Relaxed surfaces of V6SiC3 (P21/m)

Miller indices refer to the conventional cell with roughly a = 8.7 Å, b = 3.0 Å, c = 8.8 Å, beta = 108.6°. A slab's termination, or an adsorbate's site, needn't be the most stable one. Unless it was free, the lattice is the bulk crystal's, which may come from another functional.

A (20-1) slab (12 C, 4 Si and 24 V atoms), relaxed in RPBE:
40
Lattice="3.0119 0 0 0 17.1295 0 0 0 22.6111" pbc="T T F"
Si 0.753 6.154 7.167
V 0.753 14.234 7.799
V 2.259 8.089 7.97
C 0.753 9.516 7.96
V 2.259 16.948 8.154
V 2.259 10.823 8.403
V 2.259 4.579 8.501
V 0.753 2.298 8.621
C 2.259 13.132 8.56
C 0.753 15.928 8.94
C 2.259 1.263 9.504
V 0.753 6.324 9.747
V 0.753 12.456 9.823
C 0.753 4.059 9.865
V 2.259 14.87 9.853
C 2.259 7.667 9.982
V 0.753 9.077 10.03
V 0.753 0.209 10.517
V 2.259 2.938 10.739
Si 2.259 10.784 10.938
Si 0.753 14.104 11.673
V 0.753 4.821 11.872
V 2.259 7.549 12.094
C 0.753 0.092 12.629
V 2.259 15.812 12.581
C 2.259 3.7 12.746
V 0.753 10.018 12.758
V 2.259 12.432 12.788
V 2.259 1.434 12.864
C 0.753 6.496 13.107
C 2.259 8.96 13.671
V 2.259 5.46 13.99
V 0.753 3.179 14.11
C 0.753 11.757 14.051
V 0.753 14.065 14.208
V 0.753 7.941 14.457
V 0.753 16.799 14.641
C 2.259 15.373 14.651
V 2.259 10.654 14.812
Si 2.259 1.605 15.444

A (20-1) slab with H added as an adsorbate (24 C, 1 H, 8 Si and 48 V atoms), relaxed in RPBE with the first 44 atoms held:
81
Lattice="6.0238 0 0 0 17.1295 0 0 0 22.6111" pbc="T T F"
Si 0.753 6.154 5.917
Si 3.765 6.154 5.917
V 0.753 14.234 6.549
V 3.765 14.234 6.549
V 2.259 8.089 6.72
V 5.271 8.089 6.72
C 0.753 9.516 6.71
C 3.765 9.516 6.71
V 2.259 16.948 6.904
V 5.271 16.948 6.904
V 2.259 10.823 7.153
V 5.271 10.823 7.153
V 2.259 4.579 7.251
V 5.271 4.579 7.251
C 2.259 13.132 7.31
C 5.271 13.132 7.31
V 0.753 2.298 7.371
V 3.765 2.298 7.371
C 0.753 15.928 7.69
C 3.765 15.928 7.69
C 2.259 1.263 8.254
C 5.271 1.263 8.254
V 0.753 6.324 8.497
V 3.765 6.324 8.497
C 0.753 4.059 8.615
C 3.765 4.059 8.615
V 0.753 12.456 8.573
V 3.765 12.456 8.573
V 2.259 14.87 8.603
V 5.271 14.87 8.603
C 2.259 7.667 8.732
C 5.271 7.667 8.732
V 0.753 9.077 8.78
V 3.765 9.077 8.78
V 0.753 0.209 9.267
V 3.765 0.209 9.267
V 2.259 2.938 9.489
V 5.271 2.938 9.489
Si 2.259 10.784 9.688
Si 5.271 10.784 9.688
Si 0.753 14.104 10.423
Si 3.765 14.104 10.423
V 0.753 4.821 10.622
V 3.765 4.821 10.622
V 2.259 7.549 10.831
V 5.271 7.563 10.851
V 2.259 15.812 11.331
V 5.271 15.811 11.332
C 0.753 0.092 11.378
C 3.764 0.092 11.378
C 2.259 3.698 11.492
C 5.271 3.702 11.496
V 0.746 10.012 11.512
V 3.772 10.012 11.512
V 2.259 12.431 11.537
V 5.271 12.433 11.538
V 2.259 1.437 11.613
V 5.271 1.434 11.613
C 0.749 6.496 11.84
C 3.768 6.496 11.84
C 2.259 8.971 12.4
C 5.271 8.967 12.423
V 5.271 5.462 12.733
V 2.259 5.476 12.756
C 0.754 11.758 12.802
C 3.764 11.758 12.802
V 0.752 3.18 12.858
V 3.765 3.18 12.858
V 0.753 14.069 12.958
V 3.765 14.069 12.958
V 0.776 7.93 13.201
V 3.742 7.93 13.201
C 2.259 15.375 13.401
C 5.271 15.377 13.401
V 0.754 16.802 13.39
V 3.764 16.802 13.39
V 2.259 10.659 13.563
V 5.271 10.666 13.566
H 2.259 6.912 14.024
Si 2.259 1.607 14.19
Si 5.271 1.609 14.195

A (20-1) slab with H added as an adsorbate (24 C, 1 H, 8 Si and 48 V atoms), relaxed in RPBE with the first 44 atoms held:
81
Lattice="6.0238 0 0 0 17.1295 0 0 0 22.6111" pbc="T T F"
Si 0.753 6.154 5.917
Si 3.765 6.154 5.917
V 0.753 14.234 6.549
V 3.765 14.234 6.549
V 2.259 8.089 6.72
V 5.271 8.089 6.72
C 0.753 9.516 6.71
C 3.765 9.516 6.71
V 2.259 16.948 6.904
V 5.271 16.948 6.904
V 2.259 10.823 7.153
V 5.271 10.823 7.153
V 2.259 4.579 7.251
V 5.271 4.579 7.251
C 2.259 13.132 7.31
C 5.271 13.132 7.31
V 0.753 2.298 7.371
V 3.765 2.298 7.371
C 0.753 15.928 7.69
C 3.765 15.928 7.69
C 2.259 1.263 8.254
C 5.271 1.263 8.254
V 0.753 6.324 8.497
V 3.765 6.324 8.497
C 0.753 4.059 8.615
C 3.765 4.059 8.615
V 0.753 12.456 8.573
V 3.765 12.456 8.573
V 2.259 14.87 8.603
V 5.271 14.87 8.603
C 2.259 7.667 8.732
C 5.271 7.667 8.732
V 0.753 9.077 8.78
V 3.765 9.077 8.78
V 0.753 0.209 9.267
V 3.765 0.209 9.267
V 2.259 2.938 9.489
V 5.271 2.938 9.489
Si 2.259 10.784 9.688
Si 5.271 10.784 9.688
Si 0.753 14.104 10.423
Si 3.765 14.104 10.423
V 0.753 4.821 10.622
V 3.765 4.821 10.622
V 2.251 7.537 10.845
V 5.279 7.537 10.845
V 2.26 15.813 11.33
V 5.27 15.813 11.33
C 0.753 0.093 11.379
C 3.765 0.093 11.378
C 2.26 3.701 11.498
C 5.27 3.701 11.498
V 0.753 10.011 11.484
V 3.765 10.033 11.519
V 2.259 1.435 11.615
V 5.271 1.435 11.615
V 2.271 12.425 11.552
V 5.259 12.425 11.552
C 0.753 6.49 11.864
C 3.765 6.494 11.853
C 2.268 8.949 12.387
C 5.261 8.949 12.387
V 2.263 5.461 12.741
V 5.267 5.461 12.741
C 0.753 11.753 12.779
C 3.765 11.756 12.828
V 0.753 3.18 12.861
V 3.765 3.176 12.864
V 0.753 14.074 12.953
V 3.765 14.071 12.955
V 3.765 7.935 13.199
V 0.753 7.983 13.216
C 2.259 15.379 13.398
C 5.271 15.379 13.398
V 0.753 16.802 13.39
V 3.765 16.807 13.391
V 2.221 10.611 13.562
V 5.309 10.611 13.562
Si 2.253 1.607 14.195
Si 5.276 1.607 14.195
H 0.753 9.684 14.496

A (20-1) slab with OH added as an adsorbate (24 C, 1 H, 1 O, 8 Si and 48 V atoms), relaxed in RPBE with the first 44 atoms held:
82
Lattice="6.0238 0 0 0 17.1295 0 0 0 22.6111" pbc="T T F"
Si 0.753 6.154 5.917
Si 3.765 6.154 5.917
V 0.753 14.234 6.549
V 3.765 14.234 6.549
V 2.259 8.089 6.72
V 5.271 8.089 6.72
C 0.753 9.516 6.71
C 3.765 9.516 6.71
V 2.259 16.948 6.904
V 5.271 16.948 6.904
V 2.259 10.823 7.153
V 5.271 10.823 7.153
V 2.259 4.579 7.251
V 5.271 4.579 7.251
C 2.259 13.132 7.31
C 5.271 13.132 7.31
V 0.753 2.298 7.371
V 3.765 2.298 7.371
C 0.753 15.928 7.69
C 3.765 15.928 7.69
C 2.259 1.263 8.254
C 5.271 1.263 8.254
V 0.753 6.324 8.497
V 3.765 6.324 8.497
C 0.753 4.059 8.615
C 3.765 4.059 8.615
V 0.753 12.456 8.573
V 3.765 12.456 8.573
V 2.259 14.87 8.603
V 5.271 14.87 8.603
C 2.259 7.667 8.732
C 5.271 7.667 8.732
V 0.753 9.077 8.78
V 3.765 9.077 8.78
V 0.753 0.209 9.267
V 3.765 0.209 9.267
V 2.259 2.938 9.489
V 5.271 2.938 9.489
Si 2.259 10.784 9.688
Si 5.271 10.784 9.688
Si 0.753 14.104 10.423
Si 3.765 14.104 10.423
V 0.753 4.821 10.622
V 3.765 4.821 10.622
V 2.245 7.536 10.845
V 5.285 7.536 10.845
V 2.26 15.817 11.328
V 5.27 15.817 11.328
C 0.753 0.097 11.378
C 3.765 0.097 11.378
C 2.261 3.7 11.499
C 5.269 3.7 11.499
V 0.753 10.013 11.488
V 3.765 10.02 11.507
V 2.26 1.439 11.616
V 5.27 1.439 11.616
V 2.27 12.422 11.563
V 5.26 12.423 11.563
C 3.765 6.489 11.839
C 0.753 6.487 11.865
C 2.274 8.95 12.385
C 5.256 8.95 12.384
V 2.262 5.464 12.744
V 5.268 5.464 12.744
C 3.765 11.717 12.825
C 0.753 11.761 12.789
V 0.753 3.186 12.865
V 3.765 3.181 12.87
V 0.753 14.08 12.952
V 3.765 14.08 12.957
V 3.765 7.908 13.183
V 0.753 7.993 13.225
C 2.261 15.384 13.398
C 5.269 15.383 13.398
V 0.753 16.806 13.388
V 3.765 16.814 13.392
V 2.208 10.607 13.568
V 5.322 10.606 13.568
Si 2.249 1.61 14.197
Si 5.281 1.61 14.197
O 0.753 9.623 14.821
H 0.752 9.403 15.763

A (20-1) slab with OH added as an adsorbate (24 C, 1 H, 1 O, 8 Si and 48 V atoms), relaxed in RPBE with the first 44 atoms held:
82
Lattice="6.0238 0 0 0 17.1295 0 0 0 22.6111" pbc="T T F"
Si 0.753 6.154 5.917
Si 3.765 6.154 5.917
V 0.753 14.234 6.549
V 3.765 14.234 6.549
V 2.259 8.089 6.72
V 5.271 8.089 6.72
C 0.753 9.516 6.71
C 3.765 9.516 6.71
V 2.259 16.948 6.904
V 5.271 16.948 6.904
V 2.259 10.823 7.153
V 5.271 10.823 7.153
V 2.259 4.579 7.251
V 5.271 4.579 7.251
C 2.259 13.132 7.31
C 5.271 13.132 7.31
V 0.753 2.298 7.371
V 3.765 2.298 7.371
C 0.753 15.928 7.69
C 3.765 15.928 7.69
C 2.259 1.263 8.254
C 5.271 1.263 8.254
V 0.753 6.324 8.497
V 3.765 6.324 8.497
C 0.753 4.059 8.615
C 3.765 4.059 8.615
V 0.753 12.456 8.573
V 3.765 12.456 8.573
V 2.259 14.87 8.603
V 5.271 14.87 8.603
C 2.259 7.667 8.732
C 5.271 7.667 8.732
V 0.753 9.077 8.78
V 3.765 9.077 8.78
V 0.753 0.209 9.267
V 3.765 0.209 9.267
V 2.259 2.938 9.489
V 5.271 2.938 9.489
Si 2.259 10.784 9.688
Si 5.271 10.784 9.688
Si 0.753 14.104 10.423
Si 3.765 14.104 10.423
V 0.753 4.821 10.622
V 3.765 4.821 10.622
V 5.271 7.54 10.833
V 2.258 7.56 10.857
V 2.259 15.812 11.33
V 5.271 15.815 11.329
C 0.752 0.095 11.377
C 3.766 0.095 11.377
C 2.259 3.69 11.485
C 5.271 3.699 11.495
V 0.761 10.005 11.513
V 3.756 10.005 11.513
V 2.259 12.435 11.538
V 5.271 12.432 11.533
V 2.259 1.434 11.612
V 5.271 1.444 11.616
C 0.754 6.492 11.845
C 3.763 6.493 11.843
C 2.258 8.955 12.43
C 5.271 8.976 12.411
V 2.259 5.443 12.71
V 5.271 5.465 12.784
C 0.753 11.763 12.795
C 3.764 11.763 12.794
V 0.756 3.181 12.86
V 3.762 3.181 12.861
V 0.754 14.076 12.955
V 3.764 14.076 12.955
V 0.717 7.922 13.21
V 3.8 7.923 13.208
C 2.259 15.381 13.402
C 5.271 15.38 13.401
V 0.752 16.806 13.388
V 3.766 16.807 13.388
V 2.259 10.664 13.557
V 5.27 10.689 13.559
Si 2.258 1.613 14.196
Si 5.271 1.608 14.193
O 5.271 6.855 14.368
H 5.264 6.525 15.277

A (20-1) slab with OH added as an adsorbate (24 C, 1 H, 1 O, 8 Si and 48 V atoms), relaxed in RPBE with the first 44 atoms held:
82
Lattice="6.0238 0 0 0 17.1295 0 0 0 22.6111" pbc="T T F"
Si 0.753 6.154 5.917
Si 3.765 6.154 5.917
V 0.753 14.234 6.549
V 3.765 14.234 6.549
V 2.259 8.089 6.72
V 5.271 8.089 6.72
C 0.753 9.516 6.71
C 3.765 9.516 6.71
V 2.259 16.948 6.904
V 5.271 16.948 6.904
V 2.259 10.823 7.153
V 5.271 10.823 7.153
V 2.259 4.579 7.251
V 5.271 4.579 7.251
C 2.259 13.132 7.31
C 5.271 13.132 7.31
V 0.753 2.298 7.371
V 3.765 2.298 7.371
C 0.753 15.928 7.69
C 3.765 15.928 7.69
C 2.259 1.263 8.254
C 5.271 1.263 8.254
V 0.753 6.324 8.497
V 3.765 6.324 8.497
C 0.753 4.059 8.615
C 3.765 4.059 8.615
V 0.753 12.456 8.573
V 3.765 12.456 8.573
V 2.259 14.87 8.603
V 5.271 14.87 8.603
C 2.259 7.667 8.732
C 5.271 7.667 8.732
V 0.753 9.077 8.78
V 3.765 9.077 8.78
V 0.753 0.209 9.267
V 3.765 0.209 9.267
V 2.259 2.938 9.489
V 5.271 2.938 9.489
Si 2.259 10.784 9.688
Si 5.271 10.784 9.688
Si 0.753 14.104 10.423
Si 3.765 14.104 10.423
V 0.753 4.821 10.622
V 3.765 4.821 10.622
V 2.259 7.563 10.835
V 5.271 7.572 10.842
V 2.259 15.812 11.329
V 5.271 15.816 11.328
C 0.753 0.094 11.378
C 3.765 0.094 11.378
C 2.259 3.696 11.494
C 5.271 3.696 11.494
V 0.754 10.012 11.526
V 3.763 10.012 11.526
V 2.259 12.423 11.53
V 5.271 12.444 11.509
V 2.259 1.434 11.617
V 5.271 1.436 11.614
C 0.755 6.501 11.834
C 3.763 6.501 11.834
C 5.271 8.965 12.445
C 2.259 9.005 12.502
V 2.259 5.462 12.733
V 5.271 5.467 12.732
C 0.759 11.773 12.781
C 3.759 11.773 12.78
V 0.753 3.185 12.862
V 3.765 3.185 12.862
V 0.751 14.07 12.953
V 3.767 14.071 12.953
V 0.747 7.903 13.195
V 3.772 7.903 13.195
C 2.259 15.374 13.396
C 5.271 15.377 13.396
V 0.752 16.802 13.39
V 3.766 16.802 13.39
V 5.27 10.703 13.537
V 2.259 10.765 13.674
Si 2.259 1.608 14.195
Si 5.271 1.607 14.192
O 2.259 10.738 15.515
H 2.254 11.485 16.132
